Relaxed structures from a DFT study of interstitial O in ZnO (P63mc)

They can include metastable forms and reference structures, such as a clean host or a free molecule. Learned potentials proposed many of the starting structures, and made any amorphous part.

A periodic cell (O151Zn150), relaxed in DD-r2SCAN (23.1% exact exchange):
301
Lattice="16.1289 0 0 -8.0644 13.968 0 0 0 15.5288" pbc="T T T"
Zn 6.482 1.861 -0.001
Zn 12.871 1.861 -0.001
Zn -1.654 4.709 0.005
Zn 4.878 4.709 0.005
Zn -3.23 7.44 0
Zn 6.455 7.44 0
Zn -4.815 10.161 0.003
Zn 8.04 10.161 0.003
Zn -6.452 12.74 0.038
Zn -0.209 2.021 0.112
Zn 3.433 2.021 0.112
O 6.467 1.864 1.968
O 9.677 1.864 1.966
O 12.887 1.864 1.968
O -1.628 4.678 1.975
O 1.612 4.664 1.97
O 4.852 4.678 1.975
O 8.066 4.655 1.969
O 11.287 4.655 1.969
O 9.677 7.442 1.966
O -3.234 7.453 1.97
O -0.004 7.457 1.965
O 3.228 7.457 1.965
O 6.458 7.453 1.97
O -4.84 10.236 1.973
O -1.615 10.245 1.961
O 1.612 10.247 1.966
O 4.84 10.245 1.961
O 8.064 10.236 1.973
O -6.452 13.019 1.957
O -3.227 13.041 1.966
O 0.001 13.038 1.965
O 3.224 13.038 1.965
O 6.452 13.041 1.966
O -0.074 1.914 2.071
O 3.299 1.914 2.07
Zn 1.612 0.965 2.468
Zn 4.876 0.92 2.625
Zn 8.073 0.928 2.59
Zn 11.281 0.928 2.59
Zn 14.478 0.92 2.625
Zn 6.453 3.725 2.589
Zn 9.677 3.723 2.588
Zn 12.9 3.725 2.589
Zn -0.01 3.779 2.631
Zn 3.234 3.779 2.631
Zn -1.617 6.537 2.593
Zn 1.612 6.533 2.578
Zn 4.842 6.537 2.593
Zn 8.065 6.515 2.588
Zn 11.289 6.515 2.588
Zn -3.221 9.313 2.589
Zn -0.001 9.319 2.582
Zn 3.225 9.319 2.582
Zn 6.446 9.313 2.589
Zn 9.677 9.303 2.585
Zn -4.83 12.102 2.591
Zn -1.612 12.105 2.576
Zn 1.612 12.107 2.584
Zn 4.836 12.105 2.576
Zn 8.055 12.102 2.591
O 1.612 0.936 4.494
O 1.612 6.532 4.55
O -1.609 12.104 4.547
O 4.834 12.104 4.547
O 4.853 0.928 4.587
O 8.067 0.931 4.559
O 11.286 0.931 4.559
O 14.501 0.928 4.587
O -0.003 3.749 4.592
O 3.227 3.749 4.592
O 6.454 3.727 4.558
O 9.677 3.724 4.558
O 12.899 3.727 4.558
O -1.615 6.527 4.561
O 4.84 6.527 4.561
O 8.064 6.518 4.558
O 11.29 6.518 4.558
O -3.224 9.314 4.556
O 0 9.317 4.552
O 3.225 9.317 4.552
O 6.448 9.314 4.556
O 9.677 9.306 4.553
O -4.838 12.105 4.557
O 1.612 12.108 4.555
O 8.063 12.105 4.557
Zn 0.01 1.861 5.14
Zn 3.214 1.861 5.14
Zn -6.452 13.06 5.144
Zn 6.462 1.869 5.185
Zn 9.677 1.863 5.18
Zn 12.892 1.869 5.185
Zn -1.627 4.667 5.185
Zn 1.612 4.679 5.189
Zn 4.852 4.667 5.185
Zn 8.067 4.657 5.177
Zn 11.287 4.657 5.177
Zn 9.677 7.447 5.175
Zn -3.23 7.453 5.177
Zn 0 7.457 5.174
Zn 3.225 7.457 5.174
Zn 6.455 7.453 5.177
Zn -4.842 10.24 5.164
Zn -1.612 10.245 5.172
Zn 1.612 10.246 5.171
Zn 4.836 10.245 5.172
Zn 8.066 10.24 5.164
Zn -3.22 13.029 5.172
Zn -0.001 13.037 5.174
Zn 3.225 13.037 5.174
Zn 6.444 13.029 5.172
O 0.001 1.864 7.126
O 3.223 1.864 7.126
O 9.677 1.862 7.149
O 8.066 4.656 7.146
O 11.287 4.656 7.146
O -3.228 7.45 7.145
O 6.453 7.45 7.145
O 9.677 7.445 7.144
O -0.001 7.455 7.143
O 3.225 7.455 7.143
O -4.84 10.234 7.132
O -1.613 10.245 7.142
O 1.612 10.245 7.142
O 4.837 10.245 7.142
O 8.065 10.234 7.132
O -6.452 13.04 7.124
O -3.218 13.034 7.137
O 0 13.037 7.144
O 3.225 13.037 7.144
O 6.443 13.034 7.137
O 6.458 1.867 7.151
O 12.895 1.867 7.151
O -1.623 4.662 7.151
O 1.612 4.67 7.154
O 4.848 4.662 7.151
Zn 1.612 0.935 7.743
Zn 4.839 0.931 7.737
Zn 14.515 0.931 7.737
Zn -0.003 3.729 7.738
Zn 3.228 3.729 7.738
Zn -4.835 12.1 7.725
Zn 8.059 12.1 7.725
Zn 8.065 0.929 7.767
Zn 11.288 0.929 7.767
Zn 6.455 3.727 7.769
Zn 9.677 3.724 7.765
Zn 12.898 3.727 7.769
Zn -1.613 6.525 7.763
Zn 1.612 6.529 7.768
Zn 4.837 6.525 7.763
Zn 8.064 6.518 7.762
Zn 11.289 6.518 7.762
Zn -3.226 9.313 7.758
Zn 0 9.316 7.761
Zn 3.225 9.316 7.761
Zn 6.45 9.313 7.758
Zn 9.677 9.308 7.756
Zn -1.611 12.105 7.765
Zn 1.612 12.107 7.761
Zn 4.835 12.105 7.765
O 1.612 0.928 9.726
O 4.846 0.925 9.711
O 8.064 0.93 9.737
O 11.289 0.93 9.737
O 14.508 0.925 9.711
O -0.001 3.739 9.711
O 3.226 3.739 9.711
O 6.451 3.722 9.738
O 9.677 3.724 9.735
O 12.902 3.722 9.738
O -1.612 6.523 9.731
O 1.612 6.526 9.736
O 4.836 6.523 9.731
O 8.064 6.514 9.732
O 11.289 6.514 9.732
O -3.222 9.308 9.727
O 0 9.315 9.731
O 3.225 9.315 9.731
O 6.446 9.308 9.727
O 9.677 9.307 9.725
O -4.818 12.087 9.691
O -1.612 12.106 9.734
O 1.612 12.107 9.731
O 4.836 12.106 9.734
O 8.042 12.087 9.691
Zn -0.02 1.877 10.295
Zn 3.244 1.877 10.295
Zn 9.677 1.862 10.35
Zn -1.614 4.66 10.343
Zn 1.612 4.66 10.34
Zn 4.838 4.66 10.343
Zn -3.228 7.448 10.344
Zn 6.452 7.448 10.344
Zn 9.677 7.447 10.348
Zn -4.837 10.236 10.341
Zn -1.614 10.243 10.348
Zn 1.612 10.245 10.348
Zn 4.839 10.243 10.348
Zn 8.062 10.236 10.341
Zn -6.452 12.993 10.252
Zn -3.23 13.035 10.341
Zn 6.455 13.035 10.341
Zn 6.449 1.858 10.351
Zn 12.905 1.858 10.351
Zn 8.064 4.654 10.352
Zn 11.289 4.654 10.352
Zn -0.001 7.455 10.35
Zn 3.225 7.455 10.35
Zn -0.001 13.035 10.35
Zn 3.225 13.035 10.35
O -6.452 12.947 12.203
O -0.016 1.887 12.27
O 3.241 1.887 12.27
O 6.443 1.857 12.323
O 9.677 1.858 12.32
O 12.911 1.857 12.323
O 8.063 4.649 12.322
O 11.29 4.649 12.322
O -1.618 4.66 12.312
O 1.612 4.659 12.314
O 4.843 4.66 12.312
O -3.228 7.443 12.313
O 6.453 7.443 12.313
O 9.677 7.438 12.318
O 0.001 7.454 12.32
O 3.224 7.454 12.32
O -4.837 10.222 12.308
O -1.614 10.247 12.318
O 1.612 10.246 12.318
O 4.839 10.247 12.318
O 8.061 10.222 12.308
O -3.238 13.041 12.316
O -0.004 13.034 12.32
O 3.228 13.034 12.32
O 6.463 13.041 12.316
Zn 1.612 0.895 12.639
Zn 4.818 0.933 12.938
Zn 8.061 0.929 12.929
Zn 11.293 0.929 12.929
Zn 14.535 0.933 12.938
Zn -0.002 3.733 12.932
Zn 3.227 3.733 12.932
Zn 6.446 3.721 12.935
Zn 9.677 3.72 12.935
Zn 12.907 3.721 12.935
Zn -1.612 6.521 12.928
Zn 1.612 6.521 12.938
Zn 4.837 6.521 12.928
Zn 8.062 6.513 12.933
Zn 11.292 6.513 12.933
Zn -3.223 9.305 12.928
Zn -0.001 9.317 12.935
Zn 3.225 9.317 12.935
Zn 6.447 9.305 12.928
Zn 9.677 9.303 12.93
Zn -4.847 12.091 12.926
Zn -1.623 12.11 12.934
Zn 1.612 12.107 12.936
Zn 4.847 12.11 12.934
Zn 8.072 12.091 12.926
O 1.612 0.361 14.487
O 4.852 0.938 14.914
O 8.072 0.925 14.901
O 11.281 0.925 14.901
O 14.501 0.938 14.914
O 6.455 3.723 14.91
O 9.677 3.718 14.907
O 12.898 3.723 14.91
O -0.044 3.81 14.898
O 3.269 3.81 14.898
O -1.616 6.546 14.898
O 1.612 6.529 14.909
O 4.841 6.546 14.898
O 8.061 6.506 14.906
O 11.292 6.506 14.906
O -3.2 9.285 14.897
O 0.003 9.321 14.905
O 3.222 9.321 14.905
O 6.425 9.285 14.897
O 9.677 9.281 14.906
O -4.782 11.998 14.895
O 8.007 11.998 14.895
O -1.617 12.113 14.906
O 1.612 12.108 14.906
O 4.841 12.113 14.906
O 1.612 1.416 15.457
Zn 9.677 1.858 15.524
Zn 8.07 4.648 15.527
Zn 11.284 4.648 15.527
Zn 1.612 4.658 15.522
Zn 9.677 7.422 15.525
Zn 0.001 7.459 15.52
Zn 3.223 7.459 15.52
Zn -1.612 10.249 15.517
Zn 1.612 10.248 15.524
Zn 4.836 10.249 15.517
Zn -3.243 13.032 15.52
Zn -0.001 13.033 15.522
Zn 3.226 13.033 15.522
Zn 6.468 13.032 15.52

A periodic cell (O151Zn150), relaxed in r2SCAN:
301
Lattice="16.1778 0 0 -8.0889 14.0103 0 0 0 15.6339" pbc="T T T"
Zn 6.502 1.867 0.002
Zn 9.706 1.863 -0.001
Zn 12.91 1.867 0.002
Zn -1.661 4.724 0.009
Zn 4.895 4.724 0.009
Zn 8.094 4.662 0.002
Zn 11.318 4.662 0.002
Zn 9.706 7.443 0
Zn -3.24 7.462 0.004
Zn 6.475 7.462 0.004
Zn -4.83 10.188 0.008
Zn 8.064 10.189 0.008
Zn -6.472 12.773 0.042
Zn -0.215 2.031 0.115
Zn 3.449 2.031 0.115
O 6.487 1.87 1.979
O 9.706 1.869 1.976
O 12.925 1.87 1.979
O -1.634 4.693 1.986
O 1.617 4.678 1.979
O 4.868 4.693 1.986
O 8.091 4.669 1.979
O 11.321 4.669 1.979
O -3.244 7.476 1.981
O -0.004 7.48 1.975
O 3.238 7.48 1.975
O 6.478 7.476 1.981
O 9.706 7.464 1.977
O -4.854 10.266 1.984
O -1.62 10.276 1.971
O 1.617 10.278 1.977
O 4.854 10.276 1.971
O 8.089 10.266 1.984
O -6.472 13.056 1.967
O -3.237 13.081 1.975
O 0.001 13.077 1.975
O 3.234 13.077 1.975
O 6.471 13.081 1.975
O -0.077 1.92 2.082
O 3.311 1.92 2.082
Zn 1.617 0.968 2.479
Zn 4.892 0.922 2.647
Zn 8.097 0.931 2.611
Zn 11.315 0.931 2.611
Zn 14.52 0.922 2.647
Zn 6.473 3.736 2.61
Zn 9.706 3.734 2.609
Zn 12.939 3.736 2.61
Zn 8.089 6.534 2.61
Zn 11.323 6.534 2.61
Zn -1.622 6.558 2.614
Zn 1.617 6.552 2.599
Zn 4.856 6.558 2.614
Zn -3.231 9.341 2.61
Zn -0.001 9.347 2.602
Zn 3.235 9.347 2.602
Zn 6.465 9.341 2.61
Zn 9.706 9.33 2.607
Zn -4.845 12.138 2.612
Zn -1.617 12.142 2.597
Zn 1.617 12.144 2.605
Zn 4.851 12.142 2.597
Zn 8.079 12.138 2.612
Zn -0.01 3.791 2.651
Zn 3.244 3.791 2.651
O 1.617 0.939 4.514
O 4.867 0.931 4.616
O 8.091 0.934 4.587
O 11.321 0.934 4.587
O 14.545 0.931 4.616
O 6.474 3.738 4.586
O 9.706 3.735 4.586
O 12.938 3.738 4.586
O -0.003 3.76 4.62
O 3.237 3.76 4.62
O -1.62 6.547 4.589
O 4.854 6.547 4.589
O 8.088 6.537 4.586
O 11.324 6.537 4.586
O 1.617 6.552 4.577
O -3.233 9.342 4.584
O 0 9.345 4.58
O 3.234 9.345 4.58
O 6.468 9.342 4.584
O 9.706 9.334 4.581
O -4.853 12.142 4.584
O -1.614 12.141 4.575
O 1.617 12.145 4.583
O 4.848 12.141 4.575
O 8.087 12.142 4.584
Zn 0.012 1.866 5.176
Zn 3.222 1.866 5.176
Zn 6.481 1.875 5.223
Zn 9.706 1.868 5.219
Zn 12.931 1.875 5.223
Zn -1.632 4.681 5.223
Zn 1.617 4.693 5.227
Zn 4.866 4.681 5.223
Zn 8.091 4.671 5.215
Zn 11.321 4.671 5.215
Zn -3.24 7.476 5.215
Zn 0 7.48 5.212
Zn 3.235 7.48 5.212
Zn 6.474 7.476 5.215
Zn 9.706 7.469 5.214
Zn -4.856 10.271 5.203
Zn -1.616 10.277 5.211
Zn 1.617 10.277 5.209
Zn 4.85 10.277 5.211
Zn 8.09 10.271 5.203
Zn -6.472 13.102 5.179
Zn -3.23 13.068 5.21
Zn -0.001 13.076 5.212
Zn 3.235 13.076 5.212
Zn 6.464 13.068 5.21
O 0.001 1.869 7.169
O 3.233 1.869 7.169
O 6.478 1.873 7.197
O 9.706 1.867 7.195
O 12.934 1.873 7.197
O -1.628 4.676 7.197
O 1.617 4.684 7.199
O 4.862 4.676 7.197
O 8.091 4.67 7.192
O 11.321 4.67 7.192
O -3.238 7.473 7.191
O -0.001 7.477 7.189
O 3.235 7.477 7.189
O 6.472 7.473 7.191
O 9.706 7.468 7.189
O -4.855 10.265 7.177
O -1.618 10.276 7.187
O 1.617 10.277 7.187
O 4.852 10.276 7.187
O 8.089 10.265 7.177
O -6.472 13.08 7.167
O -3.228 13.073 7.183
O 0 13.077 7.189
O 3.235 13.077 7.189
O 6.462 13.073 7.183
Zn 1.617 0.938 7.797
Zn 4.852 0.934 7.792
Zn 8.09 0.932 7.823
Zn 11.322 0.932 7.823
Zn 14.559 0.934 7.792
Zn -0.003 3.739 7.794
Zn 3.237 3.739 7.794
Zn 6.475 3.738 7.825
Zn 9.706 3.735 7.821
Zn 12.937 3.738 7.825
Zn -1.617 6.544 7.818
Zn 1.617 6.549 7.824
Zn 4.852 6.545 7.818
Zn 8.088 6.537 7.818
Zn 11.324 6.537 7.818
Zn -3.235 9.342 7.814
Zn 0 9.344 7.817
Zn 3.235 9.344 7.817
Zn 6.47 9.342 7.814
Zn 9.706 9.337 7.812
Zn -4.85 12.137 7.78
Zn -1.616 12.142 7.821
Zn 1.617 12.143 7.816
Zn 4.85 12.142 7.821
Zn 8.084 12.137 7.78
O 1.617 0.931 9.785
O 4.86 0.928 9.773
O 8.088 0.933 9.8
O 11.324 0.933 9.8
O 14.552 0.928 9.773
O 6.471 3.733 9.801
O 9.706 3.735 9.798
O 12.941 3.733 9.801
O -0.001 3.75 9.773
O 3.235 3.75 9.773
O -1.616 6.542 9.794
O 1.617 6.546 9.799
O 4.85 6.543 9.794
O 8.089 6.534 9.795
O 11.323 6.534 9.795
O -3.232 9.336 9.789
O 0 9.344 9.793
O 3.234 9.344 9.793
O 6.466 9.336 9.789
O 9.706 9.335 9.787
O -4.832 12.124 9.754
O -1.617 12.142 9.797
O 1.617 12.144 9.793
O 4.851 12.142 9.797
O 8.067 12.124 9.754
Zn -6.472 13.034 10.325
Zn -0.019 1.883 10.367
Zn 3.254 1.883 10.367
Zn 6.468 1.864 10.424
Zn 9.706 1.867 10.423
Zn 12.944 1.864 10.424
Zn -1.619 4.674 10.416
Zn 1.617 4.674 10.414
Zn 4.853 4.674 10.416
Zn 8.088 4.668 10.425
Zn 11.324 4.668 10.425
Zn -3.238 7.471 10.417
Zn -0.001 7.477 10.423
Zn 3.235 7.477 10.423
Zn 6.472 7.471 10.417
Zn 9.706 7.469 10.421
Zn -4.852 10.268 10.414
Zn -1.619 10.275 10.421
Zn 1.617 10.276 10.421
Zn 4.853 10.275 10.421
Zn 8.086 10.268 10.414
Zn -3.24 13.075 10.415
Zn 0 13.074 10.424
Zn 3.235 13.074 10.424
Zn 6.474 13.075 10.415
O -6.472 12.987 12.285
O -0.017 1.894 12.35
O 3.251 1.894 12.35
O 6.462 1.863 12.403
O 9.706 1.864 12.4
O 12.95 1.862 12.403
O -1.623 4.675 12.392
O 1.617 4.674 12.393
O 4.858 4.675 12.392
O 8.088 4.663 12.403
O 11.324 4.662 12.403
O -3.238 7.466 12.393
O 0.001 7.477 12.4
O 3.234 7.477 12.4
O 6.473 7.466 12.393
O 9.706 7.46 12.399
O -4.852 10.253 12.388
O -1.619 10.278 12.399
O 1.617 10.277 12.398
O 4.854 10.278 12.398
O 8.086 10.253 12.388
O -3.248 13.081 12.396
O -0.004 13.073 12.401
O 3.238 13.073 12.401
O 6.482 13.081 12.396
Zn 1.617 0.901 12.731
Zn 4.832 0.936 13.028
Zn 8.085 0.932 13.02
Zn 11.327 0.932 13.02
Zn 14.58 0.936 13.028
Zn -0.002 3.746 13.023
Zn 3.236 3.746 13.023
Zn 6.466 3.733 13.025
Zn 9.706 3.731 13.026
Zn 12.946 3.733 13.025
Zn -1.617 6.541 13.019
Zn 1.617 6.541 13.029
Zn 4.852 6.541 13.019
Zn 8.086 6.532 13.024
Zn 11.326 6.532 13.024
Zn -3.233 9.333 13.018
Zn -0.001 9.346 13.026
Zn 3.235 9.346 13.026
Zn 6.467 9.333 13.018
Zn 9.706 9.331 13.02
Zn -4.862 12.128 13.017
Zn -1.628 12.147 13.025
Zn 1.617 12.144 13.026
Zn 4.862 12.147 13.025
Zn 8.096 12.128 13.017
O 1.617 0.351 14.58
O 4.867 0.941 15.011
O 8.097 0.928 14.999
O 11.315 0.928 14.999
O 14.545 0.94 15.011
O 6.475 3.734 15.007
O 9.706 3.728 15.005
O 12.937 3.734 15.007
O -0.045 3.825 14.995
O 3.279 3.825 14.995
O 1.617 6.549 15.006
O 8.085 6.525 15.004
O 11.327 6.525 15.004
O -1.621 6.567 14.995
O 4.855 6.567 14.995
O -3.209 9.312 14.995
O 0.003 9.35 15.003
O 3.232 9.35 15.003
O 6.443 9.312 14.995
O 9.706 9.307 15.003
O -4.794 12.031 14.992
O 8.028 12.031 14.992
O 1.617 12.145 15.004
O -1.622 12.15 15.004
O 4.856 12.15 15.004
O 1.617 1.428 15.575
Zn 1.617 4.672 15.629
Zn 0.002 7.483 15.628
Zn 3.233 7.483 15.628
Zn -1.617 10.281 15.625
Zn 1.617 10.28 15.632
Zn 4.851 10.281 15.625
Zn -3.255 13.072 15.628
Zn -0.002 13.072 15.63
Zn 3.236 13.072 15.63
Zn 6.489 13.072 15.628

A periodic cell (O151Zn150, charge +1, net moment 1 μB), relaxed in HSEsol:
301
Lattice="16.0773 0 0 -8.0386 13.9233 0 0 0 15.5023" pbc="T T T"
Zn 6.485 1.861 -0.002
Zn 12.816 1.852 0.001
Zn -1.641 4.696 0.006
Zn 1.61 4.673 0.009
Zn 4.882 4.725 0.006
Zn 6.44 7.425 0
Zn -4.798 10.14 0
Zn 8.002 10.126 0.002
Zn -3.229 12.998 0.002
Zn 6.415 12.98 0.01
Zn 3.527 2.102 0.121
Zn -6.467 12.61 0.093
Zn -0.295 2.039 0.174
O 3.238 1.886 2.012
O 6.427 1.859 1.961
O 9.644 1.858 1.959
O 12.859 1.855 1.964
O -1.61 4.649 1.969
O 1.605 4.644 1.973
O 8.04 4.641 1.959
O 11.256 4.64 1.96
O 4.826 4.65 1.968
O -3.221 7.43 1.961
O -0.005 7.431 1.96
O 3.216 7.43 1.958
O 6.436 7.429 1.963
O 9.647 7.425 1.958
O -4.83 10.218 1.961
O -1.616 10.216 1.956
O 1.603 10.215 1.96
O 4.823 10.212 1.956
O 8.039 10.216 1.964
O -6.442 12.998 1.964
O -3.23 13.005 1.965
O -0.007 13 1.957
O 3.211 12.998 1.959
O 6.429 13 1.972
O -0.043 1.883 2.066
Zn 1.604 0.947 2.577
Zn 4.845 0.921 2.623
Zn 8.041 0.929 2.584
Zn 11.244 0.927 2.586
Zn 14.428 0.911 2.647
Zn 6.436 3.717 2.586
Zn 9.648 3.714 2.583
Zn 12.859 3.714 2.588
Zn -0.005 3.763 2.647
Zn 3.217 3.76 2.634
Zn -1.613 6.511 2.589
Zn 1.605 6.515 2.581
Zn 4.824 6.514 2.588
Zn 8.041 6.496 2.583
Zn 11.253 6.495 2.583
Zn -3.216 9.284 2.583
Zn -0.005 9.29 2.578
Zn 3.211 9.288 2.578
Zn 6.424 9.283 2.585
Zn 9.644 9.276 2.582
Zn -4.815 12.064 2.61
Zn -1.611 12.069 2.576
Zn 1.601 12.07 2.579
Zn 4.81 12.063 2.581
Zn 8.015 12.06 2.619
O 1.608 0.931 4.543
O 8.037 0.93 4.545
O 11.252 0.93 4.547
O 6.432 3.715 4.546
O 9.647 3.712 4.545
O 12.861 3.713 4.549
O -1.61 6.5 4.549
O 1.606 6.504 4.544
O 4.822 6.502 4.548
O 8.038 6.498 4.544
O 11.254 6.497 4.544
O -3.217 9.285 4.543
O -0.004 9.286 4.541
O 3.212 9.285 4.54
O 6.428 9.285 4.544
O 9.645 9.28 4.542
O -1.611 12.069 4.538
O 1.604 12.07 4.542
O 4.818 12.067 4.542
O 4.822 0.932 4.573
O 14.462 0.927 4.593
O -0.001 3.723 4.594
O 3.215 3.721 4.582
O -4.83 12.071 4.561
O 8.038 12.07 4.568
Zn 0.002 1.857 5.185
Zn 3.21 1.859 5.186
Zn 6.439 1.864 5.174
Zn 9.644 1.858 5.168
Zn 12.847 1.864 5.185
Zn 8.042 4.643 5.166
Zn 11.251 4.643 5.168
Zn -1.622 4.651 5.184
Zn 1.608 4.662 5.19
Zn 4.836 4.651 5.176
Zn -3.219 7.429 5.166
Zn -0.003 7.433 5.166
Zn 3.214 7.433 5.165
Zn 6.433 7.428 5.165
Zn 9.647 7.423 5.165
Zn -4.826 10.204 5.164
Zn -1.609 10.213 5.163
Zn 1.604 10.213 5.16
Zn 4.818 10.21 5.164
Zn 8.038 10.201 5.166
Zn -6.434 13.005 5.186
Zn -3.211 12.992 5.171
Zn -0.003 12.996 5.164
Zn 3.21 12.996 5.166
Zn 6.417 12.986 5.182
O 6.437 1.861 7.134
O 9.647 1.856 7.131
O 12.856 1.86 7.144
O -1.614 4.644 7.143
O 4.832 4.646 7.135
O 8.042 4.641 7.128
O 11.254 4.64 7.131
O 1.607 4.651 7.146
O -3.216 7.424 7.129
O -0.002 7.428 7.129
O 3.214 7.428 7.128
O 6.433 7.425 7.127
O 9.647 7.422 7.127
O -4.824 10.201 7.124
O -1.61 10.212 7.126
O 1.605 10.212 7.124
O 4.821 10.211 7.126
O 8.039 10.199 7.125
O -3.209 12.993 7.129
O -0.002 12.997 7.127
O 3.212 12.996 7.129
O 6.421 12.992 7.139
O 0.006 1.853 7.156
O 3.212 1.856 7.155
O -6.432 12.999 7.154
Zn 4.836 0.925 7.737
Zn 8.042 0.927 7.75
Zn 14.46 0.925 7.743
Zn -0.003 3.723 7.745
Zn 3.22 3.728 7.739
Zn 9.647 3.713 7.748
Zn 4.823 6.505 7.746
Zn 8.04 6.496 7.745
Zn 11.254 6.496 7.747
Zn -3.213 9.279 7.745
Zn -0.001 9.286 7.744
Zn 3.212 9.285 7.745
Zn 6.425 9.279 7.744
Zn 9.647 9.274 7.746
Zn -4.811 12.054 7.727
Zn 1.605 12.067 7.744
Zn 8.025 12.053 7.728
Zn 1.609 0.929 7.779
Zn 11.249 0.926 7.754
Zn 6.438 3.716 7.753
Zn 12.856 3.716 7.761
Zn -1.608 6.503 7.752
Zn 1.606 6.511 7.756
Zn -1.602 12.064 7.751
Zn 4.812 12.062 7.753
O 4.844 0.92 9.704
O 8.044 0.926 9.714
O 11.254 0.925 9.718
O 14.459 0.92 9.712
O 0.001 3.725 9.713
O 3.22 3.737 9.705
O 6.434 3.712 9.717
O 9.649 3.712 9.713
O 12.865 3.709 9.725
O -1.605 6.497 9.716
O 1.607 6.504 9.718
O 4.821 6.505 9.709
O 8.041 6.494 9.71
O 11.255 6.492 9.712
O -3.209 9.274 9.709
O -0.001 9.284 9.708
O 3.211 9.284 9.708
O 6.422 9.276 9.707
O 9.647 9.276 9.71
O -4.797 12.043 9.691
O 8.011 12.042 9.691
O -1.605 12.065 9.714
O 1.605 12.067 9.708
O 4.816 12.064 9.716
O 1.615 0.921 9.775
Zn -6.432 12.921 10.234
Zn -0.036 1.877 10.288
Zn 3.267 1.888 10.269
Zn 6.445 1.858 10.333
Zn 9.649 1.857 10.328
Zn 12.855 1.854 10.337
Zn -1.611 4.647 10.336
Zn 8.044 4.641 10.331
Zn 11.254 4.639 10.334
Zn 1.608 4.653 10.332
Zn 4.836 4.655 10.326
Zn -3.216 7.42 10.326
Zn -0.001 7.433 10.33
Zn 3.215 7.432 10.329
Zn 6.434 7.422 10.323
Zn 9.648 7.418 10.329
Zn -4.817 10.19 10.326
Zn -1.606 10.208 10.327
Zn 1.605 10.212 10.326
Zn 4.818 10.207 10.327
Zn 8.032 10.188 10.323
Zn -3.21 12.99 10.328
Zn 0.002 12.993 10.329
Zn 3.209 12.991 10.33
Zn 6.422 12.987 10.328
O -6.437 12.905 12.208
O 0.005 1.854 12.283
O 3.25 1.888 12.258
O 6.435 1.858 12.301
O 9.651 1.856 12.294
O 12.873 1.85 12.307
O -1.6 4.633 12.304
O 1.606 4.642 12.302
O 8.044 4.637 12.297
O 11.261 4.633 12.3
O 4.836 4.65 12.291
O -3.213 7.415 12.291
O 0 7.43 12.295
O 3.213 7.429 12.294
O 6.436 7.419 12.286
O 9.65 7.414 12.295
O -4.821 10.188 12.292
O -1.611 10.215 12.294
O 1.604 10.213 12.29
O 4.82 10.211 12.293
O 8.035 10.184 12.288
O -3.229 13.001 12.3
O -0.006 12.994 12.295
O 3.213 12.992 12.296
O 6.434 12.994 12.299
Zn 1.644 0.88 12.452
Zn 4.831 0.93 12.91
Zn 8.047 0.926 12.904
Zn 11.255 0.924 12.905
Zn 14.477 0.921 12.915
Zn 0.007 3.713 12.919
Zn 3.226 3.74 12.903
Zn 6.437 3.716 12.912
Zn 9.651 3.71 12.912
Zn 12.866 3.709 12.916
Zn -1.603 6.497 12.905
Zn 1.606 6.506 12.913
Zn 4.824 6.509 12.902
Zn 8.039 6.493 12.909
Zn 11.258 6.49 12.911
Zn -3.206 9.268 12.902
Zn -0.001 9.287 12.91
Zn 3.209 9.286 12.909
Zn 6.419 9.27 12.901
Zn 9.645 9.267 12.908
Zn -4.819 12.039 12.896
Zn 8.023 12.035 12.893
Zn -1.612 12.068 12.911
Zn 1.603 12.066 12.91
Zn 4.818 12.064 12.912
O 1.703 0.397 14.479
O 4.841 0.942 14.885
O 8.052 0.921 14.871
O 11.244 0.919 14.872
O 14.459 0.923 14.892
O 6.435 3.716 14.884
O 9.652 3.708 14.878
O 12.869 3.706 14.887
O -0.019 3.762 14.892
O 3.261 3.829 14.87
O -1.607 6.52 14.871
O 1.602 6.515 14.879
O 4.827 6.542 14.867
O 8.039 6.494 14.877
O 11.259 6.49 14.878
O -3.197 9.267 14.869
O -0.004 9.295 14.875
O 3.204 9.293 14.874
O 6.399 9.264 14.866
O 9.644 9.27 14.881
O -4.803 12.006 14.873
O 7.973 11.982 14.865
O -1.625 12.079 14.879
O 1.598 12.069 14.875
O 4.814 12.07 14.878
O 1.622 1.467 15.218
Zn 9.649 1.855 15.498
Zn 8.053 4.641 15.498
Zn 11.254 4.637 15.499
Zn -3.217 7.421 15.5
Zn -0.002 7.446 15.497
Zn 3.21 7.444 15.495
Zn 9.65 7.407 15.497
Zn -1.607 10.22 15.493
Zn 1.601 10.217 15.497
Zn 4.809 10.212 15.493
Zn -0.006 12.991 15.495
Zn 3.202 12.988 15.497
